Relaxed surfaces of Ti3CdCu2Ga6 (P4/mmm)

Miller indices refer to the conventional cell with roughly a = 4.0 Å, c = 11.5 Å. A slab's termination, or an adsorbate's site, needn't be the most stable one. Unless it was free, the lattice is the bulk crystal's, which may come from another functional.

A (113) slab (4 Cd, 8 Cu, 24 Ga and 12 Ti atoms), relaxed in RPBE:
48
Lattice="5.7367 0 0 2.8684 14.4868 0 0 0 21.8048" pbc="T T F"
Cd 2.868 9.355 6.82
Ga 1.401 6.803 7.121
Ga 4.336 6.803 7.121
Ga 4.293 11.869 7.269
Ga 7.181 11.869 7.269
Ga 1.478 2.054 7.371
Ga 4.258 2.054 7.371
Cu 5.737 4.473 7.474
Cu 5.737 14.218 7.457
Ti 2.868 4.457 7.608
Ti 5.737 9.47 7.558
Ti 2.868 14.201 7.747
Cd 5.737 7.635 9.633
Ti 5.737 12.599 9.619
Ti 5.737 2.87 9.68
Ga 1.452 5.2 9.717
Ga 4.285 5.2 9.717
Ga 4.25 10.218 9.73
Ga 7.224 10.218 9.73
Ga 1.466 0.507 9.835
Ga 4.27 0.507 9.835
Cu 2.868 2.814 9.846
Ti 2.868 7.744 9.783
Cu 2.868 12.497 9.778
Cu 5.737 1.143 12.027
Ti 5.737 5.895 12.022
Cu 5.737 10.825 11.959
Ga 4.335 13.133 11.97
Ga 7.139 13.133 11.97
Ga 1.381 3.422 12.075
Ga 4.356 3.422 12.075
Ga 4.32 8.439 12.088
Ga 7.153 8.439 12.088
Ti 2.868 10.77 12.124
Ti 2.868 1.041 12.186
Cd 2.868 6.005 12.171
Ti 2.868 13.925 14.058
Ti 2.868 4.169 14.246
Ti 5.737 9.183 14.197
Cu 2.868 9.167 14.331
Cu 5.737 13.908 14.348
Ga 4.347 11.585 14.434
Ga 7.127 11.585 14.434
Ga 1.424 1.77 14.535
Ga 4.312 1.77 14.535
Ga 1.467 6.837 14.684
Ga 4.27 6.837 14.684
Cd 5.737 4.284 14.985

A (113) slab with H added as an adsorbate (8 Cd, 16 Cu, 48 Ga, 1 H and 24 Ti atoms), relaxed in RPBE with the first 48 atoms held:
97
Lattice="11.4734 0 0 2.8684 14.4868 0 0 0 21.8048" pbc="T T F"
Cd 2.868 9.355 5.57
Cd 8.605 9.355 5.57
Ga 1.401 6.803 5.871
Ga 4.336 6.803 5.871
Ga 7.138 6.803 5.871
Ga 10.072 6.803 5.871
Ga 4.293 11.869 6.019
Ga 7.181 11.869 6.019
Ga 10.029 11.869 6.019
Ga 12.917 11.869 6.019
Ga 1.478 2.054 6.121
Ga 4.258 2.054 6.121
Ga 7.215 2.054 6.121
Ga 9.995 2.054 6.121
Cu 5.737 4.473 6.224
Cu 11.473 4.473 6.224
Cu 5.737 14.218 6.207
Cu 11.473 14.218 6.207
Ti 5.737 9.47 6.308
Ti 11.473 9.47 6.308
Ti 2.868 4.457 6.358
Ti 8.605 4.457 6.358
Ti 2.868 14.201 6.497
Ti 8.605 14.201 6.497
Ti 5.737 2.87 8.43
Ti 11.473 2.87 8.43
Cd 5.737 7.635 8.383
Cd 11.473 7.635 8.383
Ti 5.737 12.599 8.369
Ti 11.473 12.599 8.369
Ga 1.452 5.2 8.467
Ga 4.285 5.2 8.467
Ga 7.189 5.2 8.467
Ga 10.022 5.2 8.467
Ti 2.868 7.744 8.533
Ti 8.605 7.744 8.533
Ga 4.25 10.218 8.48
Ga 7.224 10.218 8.48
Ga 9.986 10.218 8.48
Ga 12.961 10.218 8.48
Cu 2.868 12.497 8.528
Cu 8.605 12.497 8.528
Ga 1.466 0.507 8.585
Ga 4.27 0.507 8.585
Ga 7.203 0.507 8.585
Ga 10.007 0.507 8.585
Cu 2.868 2.814 8.596
Cu 8.605 2.814 8.596
Cu 5.733 10.821 10.696
Cu 11.467 10.833 10.709
Ga 4.334 13.132 10.722
Ga 7.119 13.136 10.73
Ga 12.873 13.134 10.727
Ga 10.062 13.151 10.722
Cu 5.744 1.146 10.779
Cu 11.483 1.144 10.784
Ga 1.379 3.425 10.827
Ga 4.354 3.428 10.815
Ga 7.116 3.427 10.824
Ga 10.094 3.424 10.821
Ti 5.736 5.899 10.772
Ti 11.474 5.895 10.777
Ga 4.317 8.433 10.835
Ga 7.158 8.449 10.842
Ga 10.058 8.445 10.838
Ga 12.891 8.441 10.832
Ti 2.864 1.049 10.922
Ti 8.612 1.05 10.932
Cd 2.869 6.007 10.913
Cd 8.606 6.008 10.922
Ti 2.869 10.77 10.865
Ti 8.606 10.794 10.89
Ti 2.886 13.921 12.812
Ti 8.582 13.884 12.833
Ti 5.719 9.172 12.946
Ti 11.487 9.171 12.944
Ti 2.871 4.178 12.989
Ti 8.608 4.158 12.994
Cu 8.631 9.111 13.1
Cu 2.869 9.168 13.072
Cu 11.474 13.905 13.093
Cu 5.717 13.957 13.142
Ga 4.326 1.788 13.25
Ga 7.16 11.411 13.198
Ga 4.346 11.584 13.177
Ga 10.132 11.574 13.168
Ga 12.886 11.579 13.182
Ga 1.429 1.781 13.288
Ga 7.15 1.754 13.264
Ga 10.059 1.763 13.278
Ga 1.474 6.824 13.43
Ga 4.263 6.82 13.427
Ga 7.202 6.824 13.434
Ga 10.014 6.818 13.433
Cd 5.742 4.281 13.736
Cd 11.477 4.276 13.751
H 7.14 13.191 13.926

A (113) slab with H added as an adsorbate (8 Cd, 16 Cu, 48 Ga, 1 H and 24 Ti atoms), relaxed in RPBE with the first 48 atoms held:
97
Lattice="11.4734 0 0 2.8684 14.4868 0 0 0 21.8048" pbc="T T F"
Cd 2.868 9.355 5.57
Cd 8.605 9.355 5.57
Ga 1.401 6.803 5.871
Ga 4.336 6.803 5.871
Ga 7.138 6.803 5.871
Ga 10.072 6.803 5.871
Ga 4.293 11.869 6.019
Ga 7.181 11.869 6.019
Ga 10.029 11.869 6.019
Ga 12.917 11.869 6.019
Ga 1.478 2.054 6.121
Ga 4.258 2.054 6.121
Ga 7.215 2.054 6.121
Ga 9.995 2.054 6.121
Cu 5.737 4.473 6.224
Cu 11.473 4.473 6.224
Cu 5.737 14.218 6.207
Cu 11.473 14.218 6.207
Ti 5.737 9.47 6.308
Ti 11.473 9.47 6.308
Ti 2.868 4.457 6.358
Ti 8.605 4.457 6.358
Ti 2.868 14.201 6.497
Ti 8.605 14.201 6.497
Ti 5.737 2.87 8.43
Ti 11.473 2.87 8.43
Cd 5.737 7.635 8.383
Cd 11.473 7.635 8.383
Ti 5.737 12.599 8.369
Ti 11.473 12.599 8.369
Ga 1.452 5.2 8.467
Ga 4.285 5.2 8.467
Ga 7.189 5.2 8.467
Ga 10.022 5.2 8.467
Ti 2.868 7.744 8.533
Ti 8.605 7.744 8.533
Ga 4.25 10.218 8.48
Ga 7.224 10.218 8.48
Ga 9.986 10.218 8.48
Ga 12.961 10.218 8.48
Cu 2.868 12.497 8.528
Cu 8.605 12.497 8.528
Ga 1.466 0.507 8.585
Ga 4.27 0.507 8.585
Ga 7.203 0.507 8.585
Ga 10.007 0.507 8.585
Cu 2.868 2.814 8.596
Cu 8.605 2.814 8.596
Cu 5.744 10.828 10.704
Cu 11.479 10.826 10.711
Ga 4.333 13.137 10.71
Ga 7.135 13.129 10.719
Ga 10.071 13.133 10.716
Ga 12.874 13.134 10.722
Cu 5.743 1.144 10.788
Cu 11.478 1.148 10.778
Ga 1.389 3.422 10.83
Ga 4.366 3.425 10.832
Ga 7.117 3.428 10.826
Ga 10.095 3.424 10.82
Ti 5.721 5.923 10.796
Ti 11.462 5.895 10.782
Ga 7.142 8.45 10.84
Ga 10.052 8.439 10.841
Ga 12.895 8.443 10.839
Ga 4.298 8.452 10.821
Ti 2.871 1.044 10.933
Ti 8.609 1.045 10.936
Cd 2.85 6.005 10.908
Cd 8.591 6.008 10.921
Ti 2.866 10.781 10.861
Ti 8.61 10.772 10.877
Ti 2.878 13.924 12.801
Ti 8.603 13.897 12.806
Ti 11.483 9.17 12.945
Ti 2.899 4.178 13.01
Ti 8.62 4.157 12.99
Ti 5.697 9.11 12.963
Cu 8.584 9.14 13.085
Cu 2.846 9.253 13.123
Cu 5.746 13.896 13.097
Cu 11.483 13.894 13.104
Ga 7.107 11.547 13.17
Ga 4.36 11.59 13.163
Ga 10.097 11.57 13.176
Ga 12.867 11.588 13.192
Ga 4.315 1.747 13.283
Ga 7.178 1.727 13.274
Ga 1.433 1.773 13.277
Ga 10.068 1.77 13.273
Ga 4.336 6.587 13.415
Ga 1.472 6.839 13.439
Ga 7.228 6.787 13.447
Ga 10.018 6.827 13.417
Cd 11.492 4.283 13.727
Cd 5.805 4.169 13.839
H 4.172 8.492 13.982

A (113) slab with H added as an adsorbate (8 Cd, 16 Cu, 48 Ga, 1 H and 24 Ti atoms), relaxed in RPBE with the first 48 atoms held:
97
Lattice="11.4734 0 0 2.8684 14.4868 0 0 0 21.8048" pbc="T T F"
Cd 2.868 9.355 5.57
Cd 8.605 9.355 5.57
Ga 1.401 6.803 5.871
Ga 4.336 6.803 5.871
Ga 7.138 6.803 5.871
Ga 10.072 6.803 5.871
Ga 4.293 11.869 6.019
Ga 7.181 11.869 6.019
Ga 10.029 11.869 6.019
Ga 12.917 11.869 6.019
Ga 1.478 2.054 6.121
Ga 4.258 2.054 6.121
Ga 7.215 2.054 6.121
Ga 9.995 2.054 6.121
Cu 5.737 4.473 6.224
Cu 11.473 4.473 6.224
Cu 5.737 14.218 6.207
Cu 11.473 14.218 6.207
Ti 5.737 9.47 6.308
Ti 11.473 9.47 6.308
Ti 2.868 4.457 6.358
Ti 8.605 4.457 6.358
Ti 2.868 14.201 6.497
Ti 8.605 14.201 6.497
Ti 5.737 2.87 8.43
Ti 11.473 2.87 8.43
Cd 5.737 7.635 8.383
Cd 11.473 7.635 8.383
Ti 5.737 12.599 8.369
Ti 11.473 12.599 8.369
Ga 1.452 5.2 8.467
Ga 4.285 5.2 8.467
Ga 7.189 5.2 8.467
Ga 10.022 5.2 8.467
Ti 2.868 7.744 8.533
Ti 8.605 7.744 8.533
Ga 4.25 10.218 8.48
Ga 7.224 10.218 8.48
Ga 9.986 10.218 8.48
Ga 12.961 10.218 8.48
Cu 2.868 12.497 8.528
Cu 8.605 12.497 8.528
Ga 1.466 0.507 8.585
Ga 4.27 0.507 8.585
Ga 7.203 0.507 8.585
Ga 10.007 0.507 8.585
Cu 2.868 2.814 8.596
Cu 8.605 2.814 8.596
Cu 5.734 10.837 10.701
Cu 11.475 10.826 10.705
Ga 4.328 13.137 10.719
Ga 7.136 13.145 10.723
Ga 10.072 13.13 10.714
Ga 12.868 13.134 10.715
Cu 5.742 1.134 10.764
Cu 11.474 1.148 10.778
Ga 1.387 3.436 10.827
Ga 4.372 3.418 10.83
Ga 7.122 3.428 10.819
Ga 10.094 3.423 10.822
Ti 5.725 5.898 10.782
Ti 11.459 5.9 10.772
Ga 4.315 8.434 10.836
Ga 7.15 8.448 10.831
Ga 10.053 8.443 10.838
Ga 12.89 8.434 10.836
Ti 8.591 1.048 10.942
Ti 2.853 1.057 10.935
Cd 2.858 5.991 10.93
Cd 8.593 6.013 10.927
Ti 2.866 10.77 10.877
Ti 8.602 10.778 10.868
Ti 2.851 13.914 12.803
Ti 8.627 13.914 12.811
Ti 5.735 9.201 12.935
Ti 11.475 9.171 12.947
Ti 2.914 4.134 13.022
Ti 8.627 4.165 12.996
Cu 2.868 9.171 13.084
Cu 8.625 9.195 13.08
Cu 5.699 13.868 13.111
Cu 11.474 13.907 13.094
Ga 4.284 1.601 13.235
Ga 1.37 1.755 13.244
Ga 4.336 11.583 13.185
Ga 7.125 11.594 13.173
Ga 10.091 11.57 13.177
Ga 12.856 11.578 13.18
Ga 7.131 1.799 13.271
Ga 10.038 1.768 13.284
Ga 1.479 6.837 13.439
Ga 10.027 6.822 13.428
Ga 4.272 6.871 13.418
Ga 7.254 6.936 13.463
Cd 11.501 4.28 13.722
Cd 5.855 4.437 13.72
H 4.117 3.183 14.158

A (113) slab with H added as an adsorbate (8 Cd, 16 Cu, 48 Ga, 1 H and 24 Ti atoms), relaxed in RPBE with the first 48 atoms held:
97
Lattice="11.4734 0 0 2.8684 14.4868 0 0 0 21.8048" pbc="T T F"
Cd 2.868 9.355 5.57
Cd 8.605 9.355 5.57
Ga 1.401 6.803 5.871
Ga 4.336 6.803 5.871
Ga 7.138 6.803 5.871
Ga 10.072 6.803 5.871
Ga 4.293 11.869 6.019
Ga 7.181 11.869 6.019
Ga 10.029 11.869 6.019
Ga 12.917 11.869 6.019
Ga 1.478 2.054 6.121
Ga 4.258 2.054 6.121
Ga 7.215 2.054 6.121
Ga 9.995 2.054 6.121
Cu 5.737 4.473 6.224
Cu 11.473 4.473 6.224
Cu 5.737 14.218 6.207
Cu 11.473 14.218 6.207
Ti 5.737 9.47 6.308
Ti 11.473 9.47 6.308
Ti 2.868 4.457 6.358
Ti 8.605 4.457 6.358
Ti 2.868 14.201 6.497
Ti 8.605 14.201 6.497
Ti 5.737 2.87 8.43
Ti 11.473 2.87 8.43
Cd 5.737 7.635 8.383
Cd 11.473 7.635 8.383
Ti 5.737 12.599 8.369
Ti 11.473 12.599 8.369
Ga 1.452 5.2 8.467
Ga 4.285 5.2 8.467
Ga 7.189 5.2 8.467
Ga 10.022 5.2 8.467
Ti 2.868 7.744 8.533
Ti 8.605 7.744 8.533
Ga 4.25 10.218 8.48
Ga 7.224 10.218 8.48
Ga 9.986 10.218 8.48
Ga 12.961 10.218 8.48
Cu 2.868 12.497 8.528
Cu 8.605 12.497 8.528
Ga 1.466 0.507 8.585
Ga 4.27 0.507 8.585
Ga 7.203 0.507 8.585
Ga 10.007 0.507 8.585
Cu 2.868 2.814 8.596
Cu 8.605 2.814 8.596
Cu 5.754 10.823 10.672
Cu 11.454 10.823 10.672
Ga 4.331 13.15 10.738
Ga 7.138 13.135 10.721
Ga 10.068 13.135 10.722
Ga 12.875 13.149 10.738
Cu 11.474 1.124 10.785
Cu 5.736 1.158 10.77
Ga 1.376 3.425 10.825
Ga 4.354 3.439 10.822
Ga 7.113 3.436 10.825
Ga 10.093 3.423 10.825
Ti 5.735 5.907 10.777
Ti 11.472 5.898 10.776
Ga 7.153 8.441 10.838
Ga 10.055 8.438 10.839
Ga 4.318 8.458 10.841
Ga 12.889 8.457 10.841
Ti 2.876 1.057 10.928
Ti 8.593 1.056 10.928
Cd 2.867 6.021 10.92
Cd 8.605 6.008 10.919
Ti 2.866 10.792 10.876
Ti 8.604 10.771 10.872
Ti 8.603 13.937 12.804
Ti 5.744 9.196 12.948
Ti 11.464 9.196 12.95
Ti 2.868 13.881 12.879
Ti 2.866 4.18 12.993
Ti 8.604 4.174 12.996
Cu 2.869 9.182 13.065
Cu 8.604 9.173 13.079
Ga 12.795 11.588 13.146
Cu 5.779 13.931 13.081
Cu 11.429 13.93 13.081
Ga 4.411 11.585 13.151
Ga 7.162 11.598 13.202
Ga 10.044 11.594 13.207
Ga 1.423 1.77 13.26
Ga 4.318 1.791 13.273
Ga 7.15 1.79 13.272
Ga 10.047 1.767 13.264
Ga 1.466 6.844 13.431
Ga 7.204 6.841 13.433
Ga 10.006 6.839 13.427
Ga 4.268 6.85 13.433
Cd 5.734 4.297 13.75
Cd 11.473 4.281 13.729
H 2.865 12.465 14.103
